Relaxed structures from a DFT study of an O vacancy holding one H in amorphous In-Ga-Zn oxide (In:Ga:Zn = 10:1:1)

They can include metastable forms and reference structures, such as a clean host or a free molecule. Learned potentials proposed many of the starting structures, and made any amorphous part.

A periodic cell (Ga6HIn60O104Zn6, charge +1), relaxed in HSE06:
177
Lattice="13.3438 0 0 0 13.3438 0 0 0 13.3438" pbc="T T T"
In 8.275 7.073 0.125
O 3.239 1.755 0.167
In 11.905 1.516 0.27
O 0.359 2.609 0.332
O 4.192 5.938 0.321
O 6.043 1.076 0.439
O 6.496 9.143 0.385
In 3.328 3.898 0.547
O 6.914 5.493 0.511
O 9.289 9.046 0.535
Ga 11.158 9.325 0.471
O 8.109 12.172 0.72
O 4.183 11.826 0.793
In 6.765 3.293 0.87
O 1.255 10.715 0.852
O 11.489 11.136 0.862
O 12.812 5.122 1.085
O 10.611 2.848 1.198
Ga 1.754 8.965 1.295
In 11.116 6.1 1.629
In 5.184 10.185 1.625
O 11.726 8.126 1.705
O 3.539 8.93 1.706
In 10.026 12.521 1.661
Zn 0.323 3.604 1.934
In 4.931 0.135 2.019
In 5.28 5.882 2.048
O 12.011 0.192 2.117
In 13.264 11.763 2.088
O 5.197 3.749 2.162
O 9.049 6.912 2.173
O 2.21 4.183 2.347
O 7.934 3.559 2.831
In 9.198 8.899 2.803
O 1.325 8.147 2.925
O 5.936 11.732 2.898
O 9.162 0.48 3.025
In 9.733 2.486 2.994
O 9.305 10.986 3.044
O 3.318 0.949 3.053
O 10.525 4.765 3.22
In 1.679 6.007 3.428
O 3.791 6.407 3.414
O 12.558 10.426 3.536
O 6.3 1.011 3.571
O 6.653 6.168 3.551
O 0.218 2.765 3.673
In 8.603 5.449 3.712
In 12.715 8.316 3.749
O 5.442 9.003 3.683
In 3.298 8.693 3.816
In 7.683 12.601 3.778
O 0.756 12.73 3.797
O 12.988 6.158 3.861
In 2.493 2.805 3.997
In 6.172 3.044 3.987
O 3.247 10.79 4.133
In 12.503 0.846 4.174
O 10.688 8.498 4.285
In 12.173 4.254 4.423
Zn 10.666 10.822 4.441
Ga 6.45 7.725 4.513
In 2.796 12.895 4.486
O 8.076 8.545 4.637
O 10.989 2.379 4.671
In 5.3 10.867 4.821
O 4.367 3.543 4.878
H 6.836 1.007 5.156
O 1.938 4.776 5.205
O 11.592 12.434 5.168
O 2.712 7.46 5.392
In 0.07 11.266 5.387
O 7.21 11.411 5.437
In 3.928 5.65 5.464
O 9.101 6.124 5.636
O 2.628 1.544 5.673
Ga 9.543 8.007 5.666
O 0.187 9.123 5.728
O 7.336 3.746 5.752
O 4.492 12.562 5.852
O 7.369 0.76 5.954
O 5.704 6.95 6.002
O 13.059 1.235 6.203
O 9.9 10.371 6.212
O 1.737 12.209 6.293
O 12.267 4.452 6.479
O 4.572 9.802 6.521
Zn 0.775 5.186 6.749
In 4.215 2.528 6.842
In 8.445 2.25 6.932
In 11.503 2.229 7.002
In 6.776 5.389 7.005
In 1.833 8.268 6.999
In 1.384 0.774 7.204
O 10.519 7.697 7.182
In 8.052 10.65 7.213
In 10.745 12.165 7.157
In 5.78 0.072 7.283
O 9.993 0.748 7.253
O 4.671 4.683 7.266
In 10.448 5.545 7.312
In 3.345 11.28 7.264
In 12.186 8.838 7.376
O 12.511 11.038 7.425
O 0.208 7.107 7.596
O 9.985 3.486 7.724
In 5.368 8.461 7.838
O 7.464 8.815 7.95
O 1.942 10.002 8.247
O 3.4 7.679 8.295
O 2.684 1.944 8.391
O 1.846 5.065 8.434
O 8.446 5.629 8.38
O 6.921 12.035 8.408
O 4.265 12.555 8.628
O 7.46 2.755 8.705
O 6.018 6.617 8.711
O 9.607 11.153 8.764
O 12.296 1.943 9.014
In 3.972 5.835 9.027
O 1.188 12.956 9.035
O 11.537 5.567 9.116
In 0.28 11.008 9.284
In 0.245 6.154 9.509
In 7.84 7.4 9.501
O 12.391 9.172 9.467
Ga 8.301 4.181 9.567
O 4.865 9.636 9.635
In 5.649 2.866 9.755
In 2.027 3.402 9.797
In 11.548 3.611 9.923
In 3.057 0.312 9.954
In 2.886 9.091 10.019
Zn 8.518 12.114 10.008
O 3.977 4.047 10.061
In 10.499 9.753 10.192
In 5.609 11.694 10.181
O 12.078 12.147 10.236
In 13.146 0.624 10.352
O 0.225 4.187 10.421
O 9.627 7.89 10.378
O 1.637 7.437 10.528
O 6.792 4.388 10.603
O 9.696 4.362 10.707
O 4.811 1.297 10.755
O 1.647 1.594 10.917
Zn 10.711 6.382 10.905
O 4.415 6.786 11.033
O 1.327 10.281 11.04
O 7.306 13.125 11.009
O 6.842 10.333 11.215
O 3.75 12.146 11.231
O 12.567 6.522 11.481
O 9.602 11.094 11.545
O 7.139 7.245 11.626
In 0.12 8.512 11.597
In 5.575 8.729 11.673
O 11.642 3.073 11.986
In 5.735 5.472 12.012
O 3.59 9.14 12.149
O 11.756 9.542 12.107
In 11.47 11.966 12.204
In 2.754 6.822 12.367
O 13.125 0.129 12.464
Ga 4.78 1.65 12.536
In 13.305 4.577 12.498
O 2.043 4.814 12.486
O 5.168 3.49 12.721
In 2.818 11.054 12.696
In 8.007 0.479 12.797
In 9.833 3.776 12.785
Zn 1.502 1.34 12.851
O 8.19 2.557 12.944
In 8.014 10.493 12.891
O 10.272 0.211 13.056
O 9.999 5.863 13.096
O 1.218 7.887 13.296

A periodic cell (Ga6HIn60O104Zn6, charge +1), relaxed in r2SCAN:
177
Lattice="13.3438 0 0 0 13.3438 0 0 0 13.3438" pbc="T T T"
In 8.249 7.001 0.095
O 5.978 0.887 0.161
O 3.32 1.629 0.199
In 11.895 1.522 0.336
O 4.219 5.928 0.286
O 6.473 9.125 0.334
O 0.394 2.564 0.431
O 9.292 8.952 0.442
Ga 11.153 9.299 0.446
O 6.94 5.394 0.476
In 3.366 3.878 0.623
O 4.079 11.777 0.733
O 8.077 12.103 0.674
O 1.189 10.677 0.815
O 11.464 11.115 0.852
In 6.614 2.975 1.107
O 12.851 5.17 1.184
O 10.678 2.966 1.26
Ga 1.743 8.953 1.289
In 11.06 6.021 1.62
In 5.204 10.219 1.586
In 4.678 0.208 1.744
O 11.639 8.099 1.729
O 3.531 8.964 1.688
In 9.93 12.47 1.689
Zn 0.206 3.566 2.026
In 5.34 5.87 1.996
O 9.056 6.797 2.129
In 13.204 11.726 2.075
O 11.918 0.176 2.162
O 5.027 3.783 2.177
O 2.109 4.135 2.379
O 6.242 1.321 2.812
In 9.311 8.783 2.772
O 1.301 8.117 2.911
O 9.407 10.839 2.95
O 5.806 11.893 2.884
O 3.198 0.97 3.025
In 9.685 2.533 2.968
O 7.869 3.59 2.982
O 9.133 0.502 3.055
O 10.48 4.775 3.329
In 1.677 5.987 3.442
O 3.801 6.404 3.38
O 6.651 6.273 3.526
O 5.439 9.101 3.612
O 12.527 10.371 3.552
O 13.299 2.74 3.746
In 8.55 5.467 3.817
In 12.694 8.254 3.772
In 3.29 8.677 3.786
O 0.682 12.709 3.796
In 7.359 13.09 3.792
In 2.53 2.819 3.996
O 13.007 6.126 3.988
In 12.383 0.805 4.209
In 6.231 2.878 4.218
O 3.151 10.751 4.236
O 10.681 8.268 4.334
Zn 10.627 10.814 4.403
In 2.726 12.894 4.447
Ga 6.46 7.838 4.459
In 12.09 4.29 4.555
O 8.073 8.661 4.603
In 5.291 10.934 4.742
O 10.608 2.41 4.908
O 4.394 3.505 4.907
O 1.975 4.729 5.227
O 11.535 12.381 5.167
In 3.99 5.665 5.44
O 2.714 7.44 5.378
In 0.086 11.212 5.364
O 7.146 1.171 5.509
O 7.133 11.754 5.537
O 2.567 1.57 5.677
O 0.203 9.074 5.734
O 4.467 12.673 5.717
O 7.38 3.872 5.829
O 8.872 6.242 5.78
Ga 9.489 8.149 5.769
O 5.685 7.088 5.956
O 12.96 1.172 6.228
O 9.894 10.202 6.155
In 8.801 2.194 6.326
O 1.717 12.227 6.292
O 4.752 9.939 6.525
O 12.287 4.421 6.624
Zn 0.842 5.151 6.778
In 4.13 2.553 6.867
In 6.954 5.652 6.93
In 1.829 8.237 6.997
In 6.038 13.287 6.978
In 1.337 0.782 7.203
In 11.559 2.262 7.184
O 10.519 7.661 7.248
In 8.068 10.635 7.151
In 3.385 11.33 7.21
In 10.788 12.146 7.164
O 10.015 0.712 7.277
O 4.721 4.749 7.252
In 10.448 5.559 7.442
In 12.199 8.789 7.374
O 12.528 10.999 7.399
H 7.04 3.139 7.466
O 0.198 7.046 7.614
O 9.912 3.483 7.699
In 5.424 8.487 7.794
O 7.584 8.745 7.831
O 1.988 10.017 8.207
O 7.374 2.679 8.278
O 3.441 7.697 8.252
O 2.615 1.962 8.411
O 7.043 12.036 8.361
O 1.861 5.049 8.472
O 8.519 5.606 8.507
O 4.401 12.634 8.493
O 6.088 6.663 8.68
O 9.669 11.127 8.706
In 4.005 5.842 9.003
O 1.208 12.931 9.024
O 12.377 1.933 9.104
In 0.315 10.987 9.249
O 11.427 5.549 9.338
Ga 8.333 3.974 9.397
In 5.504 2.836 9.468
In 7.902 7.413 9.532
O 12.461 9.139 9.465
In 0.238 6.132 9.55
O 4.916 9.649 9.571
In 3.095 0.267 9.874
In 2.032 3.402 9.899
Zn 8.582 12.117 9.939
In 2.937 9.086 9.969
In 11.548 3.559 10.075
O 3.973 4.084 10.129
In 5.674 11.698 10.108
In 10.575 9.787 10.183
O 12.106 12.114 10.238
In 13.219 0.573 10.416
O 6.779 4.186 10.414
O 9.672 7.945 10.438
O 0.222 4.186 10.482
O 1.682 7.427 10.503
O 4.812 1.281 10.607
O 9.542 3.541 10.642
O 7.328 13.098 10.911
O 1.713 1.541 10.984
O 4.489 6.741 10.995
O 1.359 10.293 11.023
Zn 10.801 6.543 11.089
O 6.914 10.248 11.113
O 3.779 12.072 11.123
O 9.627 11.129 11.506
O 12.655 6.547 11.566
O 7.165 7.146 11.582
In 0.188 8.53 11.611
In 5.603 8.666 11.629
In 5.79 5.31 11.942
O 11.686 3.171 12.143
O 3.604 9.094 12.091
O 11.787 9.531 12.096
In 11.469 11.985 12.227
In 2.81 6.794 12.339
Ga 4.767 1.659 12.366
O 13.133 0.112 12.527
O 2.084 4.745 12.495
In 13.341 4.592 12.589
In 2.78 11.012 12.613
In 7.975 0.418 12.744
O 5.174 3.43 12.752
In 9.723 3.689 12.775
In 8.043 10.424 12.83
Zn 1.535 1.312 12.925
O 10.003 5.808 12.928
O 10.261 0.23 13.083
O 8.182 2.441 13.249
O 1.256 7.844 13.296

A periodic cell (Ga6HIn60O104Zn6, charge +1), relaxed in HSE06:
177
Lattice="13.3438 0 0 0 13.3438 0 0 0 13.3438" pbc="T T T"
O 3.187 1.733 0.07
O 5.928 0.884 0.184
In 8.123 7.103 0.159
In 11.848 1.564 0.303
O 4.129 5.885 0.328
O 0.332 2.596 0.395
O 6.571 8.994 0.361
Ga 11.153 9.331 0.413
In 3.258 3.873 0.505
O 6.853 5.458 0.546
O 9.305 9.026 0.45
O 4.281 11.606 0.691
O 8.095 12.155 0.673
O 1.289 10.679 0.831
O 11.492 11.138 0.8
In 6.527 2.866 1.211
O 12.798 5.176 1.169
O 10.548 2.895 1.252
Ga 1.773 8.923 1.299
In 11.029 6.089 1.552
In 5.281 10.04 1.623
O 11.622 8.14 1.716
O 3.558 8.878 1.7
In 9.97 12.511 1.668
In 4.948 13.287 1.77
Zn 0.154 3.55 2.032
In 5.237 5.764 2.038
In 13.236 11.697 2.03
O 11.982 0.127 2.092
O 4.813 3.651 2.147
O 9.008 6.905 2.129
O 2.065 4.018 2.418
In 9.348 8.855 2.765
O 3.399 0.763 2.857
O 6.335 1.265 2.918
O 1.318 8.08 2.917
O 6.001 11.771 2.902
O 9.448 10.899 2.96
O 9.233 0.503 3.114
In 9.746 2.56 3.068
O 7.849 3.568 3.053
O 10.43 4.86 3.227
O 3.744 6.348 3.421
In 1.653 5.885 3.473
O 6.595 6.233 3.516
O 12.577 10.372 3.531
In 3.2 2.707 3.611
O 12.694 2.745 3.552
O 5.461 9.059 3.632
In 8.519 5.503 3.711
O 0.771 12.687 3.726
In 12.72 8.251 3.76
In 3.287 8.675 3.784
In 7.513 13.011 3.877
O 12.996 6.128 3.996
In 12.521 0.748 4.121
O 3.254 10.763 4.155
O 10.707 8.322 4.323
In 6.46 2.75 4.44
Zn 10.68 10.854 4.411
In 2.803 12.866 4.39
Ga 6.483 7.793 4.463
In 11.934 4.38 4.567
O 8.101 8.621 4.604
In 5.344 10.901 4.763
O 4.609 3.544 4.902
O 10.345 2.684 5.095
O 11.649 12.422 5.152
O 2.016 4.892 5.321
In 0.126 11.196 5.346
O 2.696 1.602 5.443
In 3.967 5.737 5.497
O 2.877 7.605 5.47
O 7.269 1.087 5.62
O 7.173 11.704 5.569
O 8.866 6.153 5.721
Ga 9.5 7.99 5.689
O 0.206 9.066 5.725
O 4.514 12.648 5.718
O 5.732 7.078 5.978
O 13.056 1.331 6.102
O 7.349 3.773 6.102
O 9.945 10.335 6.17
O 1.768 12.23 6.22
In 8.835 2.189 6.543
O 12.24 4.482 6.612
O 4.795 9.967 6.563
In 4.135 2.597 6.82
Zn 0.799 5.207 6.78
In 1.422 0.817 7.025
In 6.901 5.622 6.979
In 1.818 8.235 7.033
In 6.043 13.252 7.015
In 11.617 2.3 7.137
O 10.513 7.633 7.184
In 8.113 10.612 7.188
In 3.402 11.334 7.207
In 10.823 12.125 7.151
O 10.142 0.703 7.295
O 4.67 4.777 7.266
In 12.174 8.801 7.351
O 12.568 10.998 7.369
In 10.428 5.532 7.503
H 7.067 3.084 7.575
O 0.177 7.093 7.647
In 5.407 8.486 7.814
O 10 3.46 7.908
O 7.555 8.766 7.889
O 2.016 10.028 8.195
O 2.586 1.982 8.285
O 3.432 7.686 8.298
O 7.386 2.629 8.406
O 7.038 12.012 8.39
O 1.79 5.081 8.49
O 8.481 5.595 8.51
O 4.395 12.627 8.503
O 6.064 6.671 8.698
O 9.678 11.14 8.721
O 1.208 12.943 8.913
In 3.985 5.83 9.047
O 12.349 1.983 9.085
In 0.335 10.987 9.226
O 11.397 5.58 9.374
O 12.438 9.174 9.426
In 5.444 2.821 9.485
Ga 8.264 3.997 9.472
In 7.888 7.405 9.534
In 0.194 6.136 9.578
O 4.916 9.631 9.608
In 3.064 0.269 9.835
In 1.932 3.391 9.789
Zn 8.578 12.142 9.938
In 2.93 9.077 9.974
In 11.45 3.565 10.067
O 3.873 4.033 10.085
In 5.653 11.71 10.137
In 10.575 9.799 10.181
O 12.122 12.098 10.209
In 13.193 0.568 10.293
O 6.674 4.229 10.404
O 9.651 7.971 10.409
O 0.152 4.178 10.476
O 1.659 7.434 10.508
O 4.769 1.272 10.626
O 9.47 3.658 10.731
O 1.665 1.541 10.861
O 7.331 13.12 10.928
O 4.473 6.69 11.04
O 1.379 10.283 11.002
Zn 10.751 6.564 11.124
O 3.748 12.094 11.126
O 6.825 10.309 11.229
O 9.626 11.14 11.502
O 12.618 6.579 11.576
O 7.15 7.151 11.577
In 0.188 8.543 11.602
In 5.602 8.647 11.616
In 5.782 5.301 12.006
O 3.621 9.064 12.095
O 11.791 9.531 12.067
O 11.594 3.227 12.153
In 11.456 12.034 12.188
In 2.78 6.789 12.34
O 13.06 0.189 12.419
Ga 4.707 1.671 12.385
O 1.99 4.804 12.478
In 13.265 4.605 12.574
In 2.852 10.977 12.618
In 7.975 0.463 12.738
Zn 1.43 1.358 12.806
O 5.18 3.422 12.782
In 9.643 3.731 12.84
In 8.054 10.47 12.848
O 9.904 5.861 12.978
O 10.24 0.247 13.062
O 8.075 2.477 13.266
O 1.254 7.876 13.283

A periodic cell (Ga6HIn60O104Zn6, charge +1), relaxed in r2SCAN:
177
Lattice="13.3438 0 0 0 13.3438 0 0 0 13.3438" pbc="T T T"
In 8.242 7.008 0.113
O 3.297 1.627 0.203
O 6.022 0.904 0.26
In 11.925 1.536 0.303
O 4.209 5.93 0.299
O 6.518 9.133 0.344
O 0.418 2.586 0.384
O 9.331 8.947 0.401
Ga 11.184 9.304 0.406
O 6.928 5.404 0.52
In 3.357 3.876 0.605
O 4.137 11.792 0.738
O 8.128 12.085 0.652
O 1.227 10.699 0.792
O 11.503 11.123 0.803
In 6.658 3.004 1.128
O 10.684 2.947 1.242
O 12.81 5.156 1.152
Ga 1.783 8.975 1.271
In 11.028 6.007 1.631
In 5.26 10.229 1.591
O 11.647 8.092 1.69
O 3.563 8.999 1.682
In 9.96 12.457 1.691
In 4.731 0.182 1.809
Zn 0.242 3.592 1.981
In 5.353 5.859 2.01
O 11.954 0.166 2.121
O 9.03 6.763 2.129
In 13.221 11.717 2.059
O 5.058 3.772 2.235
O 2.141 4.189 2.341
In 9.362 8.739 2.735
O 6.236 1.298 2.92
O 7.881 3.527 2.933
O 1.329 8.123 2.89
O 9.481 10.786 2.917
O 5.864 11.888 2.913
In 9.715 2.512 2.984
O 9.142 0.481 3.071
O 3.229 0.966 3.061
O 10.471 4.768 3.349
In 1.73 5.998 3.444
O 3.822 6.471 3.359
O 12.589 10.336 3.527
O 6.642 6.257 3.561
O 5.465 9.105 3.618
O 0.182 2.716 3.723
In 12.722 8.223 3.741
In 3.299 8.725 3.772
O 0.693 12.719 3.794
In 2.495 2.799 3.91
In 8.51 5.368 3.88
In 7.38 13.135 3.889
O 13.073 6.091 3.988
In 12.395 0.796 4.183
In 6.132 2.909 4.228
O 3.164 10.786 4.219
O 10.721 8.115 4.266
Zn 10.63 10.739 4.414
In 12.156 4.237 4.48
Ga 6.526 7.856 4.452
In 2.737 12.908 4.476
O 8.138 8.663 4.571
O 10.963 2.363 4.706
In 5.311 10.929 4.743
O 4.311 3.59 4.912
O 11.488 12.315 5.077
O 2.038 4.767 5.273
In 0.101 11.225 5.331
In 4.083 5.831 5.397
O 2.728 7.515 5.378
O 7.423 3.969 5.619
O 7.218 11.706 5.556
O 6.919 1.172 5.673
O 2.392 1.7 5.724
Ga 9.542 8.05 5.72
O 4.481 12.673 5.723
O 8.851 6.231 5.808
O 0.171 9.073 5.767
O 5.755 7.15 5.973
O 10.072 9.964 6.162
O 1.73 12.274 6.289
O 12.678 0.809 6.39
O 4.759 9.984 6.534
O 12.246 4.362 6.579
Zn 0.746 5.171 6.739
In 8.313 2.31 6.761
In 3.327 3.305 6.823
In 11.403 2.29 7.038
In 6.941 5.59 6.971
In 1.787 8.223 7.022
In 6.1 13.067 6.989
O 9.795 0.802 7.116
In 10.997 12.479 7.144
In 1.216 0.805 7.21
O 4.82 4.864 7.235
O 10.584 7.576 7.215
In 8.294 10.618 7.156
In 3.381 11.362 7.23
In 12.023 8.997 7.269
In 10.386 5.536 7.446
O 12.595 11.137 7.37
O 0.26 6.92 7.617
O 9.834 3.512 7.652
In 5.477 8.553 7.793
O 7.637 8.798 7.871
O 2.148 4.671 8.071
H 1.067 2.285 8.245
O 3.449 7.703 8.246
O 2.018 10.02 8.194
O 7.171 11.948 8.396
O 3.672 2.102 8.499
O 7.2 2.75 8.467
O 8.465 5.596 8.549
O 4.545 12.597 8.484
O 9.85 11.265 8.603
O 6.102 6.744 8.702
In 4.116 5.915 9.041
O 1.371 12.945 9.022
O 12.009 1.793 9.113
In 0.38 11.005 9.227
O 12.483 9.154 9.349
O 11.344 5.553 9.362
In 5.391 2.91 9.546
Ga 8.177 3.992 9.51
In 0.067 6.231 9.568
In 7.918 7.443 9.556
O 4.928 9.666 9.575
In 3.27 0.321 9.843
In 2.085 3.408 9.795
Zn 8.68 12.172 9.872
In 11.493 3.549 10.021
In 2.965 9.075 9.973
In 10.638 9.82 10.141
In 5.76 11.657 10.136
O 12.199 12.129 10.204
In 13.26 0.635 10.299
O 0.254 4.258 10.326
O 3.916 4.268 10.279
O 9.7 7.996 10.419
O 6.662 4.303 10.503
O 1.667 7.399 10.471
O 4.952 1.268 10.725
O 9.498 3.625 10.665
O 1.78 1.591 10.862
O 7.387 13.014 10.942
O 4.501 6.842 11.039
O 1.389 10.284 11.003
Zn 10.731 6.542 11.131
O 6.971 10.172 11.097
O 3.833 12.074 11.097
O 9.685 11.161 11.439
O 12.615 6.587 11.572
O 7.188 7.153 11.612
In 0.228 8.552 11.624
In 5.615 8.671 11.67
In 5.746 5.358 12.021
O 11.712 3.216 12.091
O 3.609 9.132 12.104
O 11.825 9.55 12.051
In 11.521 12.029 12.184
In 2.797 6.779 12.327
O 13.173 0.188 12.428
Ga 4.803 1.651 12.455
In 13.323 4.614 12.533
O 2.046 4.776 12.523
In 2.829 11.05 12.602
In 7.998 0.421 12.75
Zn 1.547 1.343 12.828
O 5.17 3.435 12.823
In 9.739 3.691 12.772
In 8.107 10.425 12.786
O 9.99 5.812 12.932
O 10.296 0.237 13.068
O 8.181 2.448 13.21
O 1.274 7.851 13.297

A periodic cell (Ga6HIn60O104Zn6, charge +1), relaxed in HSE06:
177
Lattice="13.3438 0 0 0 13.3438 0 0 0 13.3438" pbc="T T T"
In 8.272 6.991 0.099
O 3.265 1.691 0.201
O 6.015 0.961 0.325
In 11.918 1.529 0.295
O 4.204 5.937 0.329
O 6.488 9.199 0.345
O 0.39 2.584 0.365
O 9.313 8.951 0.38
Ga 11.166 9.316 0.388
O 6.925 5.423 0.526
In 3.353 3.892 0.601
O 8.137 12.097 0.634
O 1.246 10.71 0.806
O 11.51 11.131 0.767
O 4.144 11.822 0.762
In 6.682 3.086 1.093
O 12.791 5.136 1.12
O 10.653 2.905 1.222
Ga 1.797 8.989 1.293
In 11.053 6.026 1.629
In 5.25 10.255 1.618
O 11.643 8.105 1.667
O 3.568 9.022 1.715
In 9.955 12.458 1.684
In 4.765 0.184 1.872
Zn 0.271 3.594 1.957
In 5.329 5.866 2.038
O 11.957 0.149 2.115
O 9.055 6.771 2.104
In 13.215 11.709 2.059
O 5.103 3.781 2.25
O 2.164 4.184 2.339
In 9.365 8.737 2.715
O 7.897 3.524 2.923
O 1.339 8.128 2.906
O 9.527 10.768 2.885
O 5.881 11.884 2.944
O 6.222 1.272 3.023
In 9.708 2.486 2.971
O 9.121 0.462 3.07
O 3.23 0.962 3.08
O 10.476 4.774 3.32
In 1.724 5.997 3.413
O 3.814 6.48 3.392
O 6.67 6.278 3.523
O 12.619 10.333 3.529
O 5.465 9.111 3.645
O 0.189 2.728 3.707
In 12.731 8.225 3.743
In 8.521 5.372 3.839
In 3.306 8.731 3.795
O 0.691 12.713 3.792
In 2.484 2.805 3.93
O 13.056 6.091 3.91
In 7.382 13.147 3.959
In 12.407 0.794 4.167
In 6.124 2.938 4.214
O 10.731 8.156 4.24
O 3.185 10.791 4.22
In 12.153 4.237 4.445
Ga 6.527 7.85 4.45
Zn 10.637 10.725 4.41
O 8.149 8.642 4.542
In 2.741 12.893 4.473
O 10.978 2.352 4.652
In 5.313 10.927 4.764
O 4.301 3.58 4.92
O 11.487 12.308 5.079
O 2.027 4.813 5.207
In 0.093 11.231 5.331
In 4.025 5.845 5.435
O 2.754 7.575 5.426
O 7.394 3.944 5.63
O 7.218 11.687 5.583
O 2.389 1.699 5.734
Ga 9.549 8.019 5.679
O 4.473 12.658 5.745
O 6.932 1.138 5.756
O 8.844 6.213 5.77
O 0.128 9.078 5.801
O 5.758 7.137 5.964
O 10.057 9.948 6.171
O 1.732 12.256 6.276
O 12.686 0.836 6.361
O 12.24 4.343 6.53
O 4.772 9.997 6.561
Zn 0.761 5.105 6.726
In 8.292 2.315 6.804
In 3.417 3.233 6.835
In 6.934 5.59 6.943
In 11.405 2.304 7.009
In 6.081 13.038 7.018
O 9.814 0.826 7.109
O 10.622 7.544 7.142
In 1.748 8.208 7.052
In 10.989 12.505 7.136
In 1.21 0.775 7.191
O 4.821 4.883 7.225
In 11.926 9.093 7.238
In 8.287 10.611 7.184
In 3.368 11.346 7.233
In 10.385 5.532 7.444
O 12.591 11.192 7.367
O 9.838 3.522 7.607
O 0.328 6.829 7.64
In 5.455 8.547 7.801
O 7.61 8.81 7.892
O 2.159 4.524 7.984
O 2.013 10.003 8.2
H 1.097 2.197 8.286
O 3.436 7.675 8.273
O 7.16 11.939 8.42
O 3.771 2.044 8.491
O 7.208 2.759 8.518
O 8.45 5.603 8.528
O 4.533 12.554 8.501
O 9.847 11.271 8.592
O 6.105 6.751 8.697
O 1.379 12.922 9.018
O 12.028 1.815 9.096
In 4.162 5.913 9.056
In 0.374 10.99 9.23
O 11.352 5.538 9.347
O 12.441 9.181 9.287
Ga 8.158 4.027 9.53
In 7.905 7.449 9.55
In 5.4 2.894 9.603
In 0.063 6.238 9.581
O 4.916 9.638 9.597
In 2.073 3.384 9.748
In 3.282 0.31 9.845
Zn 8.666 12.161 9.887
In 11.497 3.549 10.013
In 2.955 9.064 9.985
In 5.748 11.632 10.145
O 3.885 4.257 10.234
In 10.638 9.811 10.156
O 12.21 12.127 10.211
In 13.266 0.627 10.265
O 0.274 4.267 10.317
O 9.699 7.986 10.376
O 6.639 4.339 10.512
O 1.661 7.405 10.501
O 9.504 3.668 10.655
O 4.929 1.276 10.78
O 1.783 1.582 10.828
O 1.383 10.264 11.002
O 7.374 13 10.975
Zn 10.729 6.537 11.114
O 4.506 6.832 11.072
O 6.962 10.172 11.103
O 3.835 12.072 11.111
O 9.69 11.148 11.435
O 12.615 6.589 11.561
O 7.191 7.177 11.624
In 0.246 8.546 11.666
In 5.611 8.683 11.691
In 5.755 5.386 12.049
O 11.823 9.506 12.036
O 11.711 3.226 12.072
O 3.612 9.14 12.113
In 11.503 12.061 12.17
In 2.798 6.774 12.341
O 13.146 0.216 12.39
Ga 4.788 1.67 12.504
In 13.321 4.611 12.516
O 2.032 4.801 12.557
In 2.855 11.051 12.618
In 7.97 0.437 12.765
Zn 1.533 1.378 12.792
O 5.166 3.465 12.828
In 9.754 3.684 12.759
In 8.088 10.438 12.787
O 9.993 5.8 12.925
O 10.288 0.24 13.071
O 8.167 2.47 13.168
O 1.3 7.861 13.32
